Relaxed structures from a DFT study of one Pd atom on free-standing monolayer 1H-MoS2 with two S vacancies, one in each face and as close as they can be, at 2% biaxial tension

They can include metastable forms and reference structures, such as a clean host or a free molecule. Learned potentials proposed many of the starting structures, and made any amorphous part.

A slab (Mo27PdS52), relaxed in r2SCAN+rVV10:
80
Lattice="14.5613 8.407 0 -14.5613 8.407 0 0 0 17" pbc="T T F"
S -1.559 2.709 6.744
S 1.597 2.708 6.745
S -4.826 2.786 6.746
S -6.458 5.595 6.748
S -3.209 5.572 6.747
S 3.247 5.572 6.748
S 6.496 5.595 6.748
S -11.398 8.401 6.745
S -8.093 8.399 6.747
S -4.835 8.395 6.748
S -1.598 8.389 6.748
S 1.636 8.389 6.748
S 4.873 8.395 6.748
S 8.13 8.399 6.747
S 11.435 8.402 6.744
S -9.698 11.192 6.746
S -6.448 11.201 6.748
S -3.203 11.215 6.748
S 0.019 11.208 6.746
S 3.24 11.215 6.747
S 6.486 11.201 6.748
S -1.548 14.076 6.745
S 1.585 14.076 6.745
S -9.716 5.609 6.753
S 0.019 5.561 6.753
S -4.807 14.016 6.753
Mo -1.511 0.872 8.284
Mo -6.452 3.724 8.282
Mo -3.204 3.696 8.282
Mo 0.019 3.671 8.288
Mo 3.241 3.695 8.282
Mo -8.085 6.533 8.282
Mo -4.831 6.52 8.281
Mo -1.597 6.511 8.282
Mo 1.634 6.511 8.283
Mo 4.869 6.52 8.282
Mo 8.123 6.533 8.282
Mo -11.353 6.554 8.288
Mo -13.013 9.278 8.285
Mo -9.721 9.332 8.282
Mo -6.461 9.33 8.281
Mo -3.213 9.336 8.282
Mo 0.019 9.331 8.282
Mo 3.25 9.336 8.281
Mo 6.498 9.33 8.281
Mo 9.758 9.333 8.282
Mo -8.072 12.131 8.282
Mo -4.822 12.142 8.283
Mo 4.86 12.142 8.282
Mo -1.58 12.158 8.282
Mo 1.618 12.158 8.282
Mo -3.17 14.961 8.288
Mo 0.019 15.036 8.285
S -1.569 2.699 9.819
S 1.605 2.699 9.82
S -4.827 2.786 9.815
S -9.713 5.607 9.815
S -6.458 5.595 9.815
S -3.211 5.572 9.816
S 0.019 5.565 9.815
S 3.248 5.571 9.816
S 6.495 5.595 9.816
S -11.401 8.414 9.82
S -8.092 8.4 9.816
S -4.835 8.395 9.814
S -1.598 8.39 9.816
S 1.636 8.39 9.816
S 4.873 8.395 9.814
S 8.13 8.4 9.816
S 11.438 8.415 9.819
S -9.696 11.193 9.816
S -6.448 11.2 9.816
S -3.201 11.214 9.816
S 0.019 11.206 9.816
S 3.239 11.214 9.816
S 6.486 11.201 9.815
S -4.811 14.014 9.815
S -1.535 14.073 9.82
S 1.574 14.072 9.82
Pd -14.548 8.398 10.256
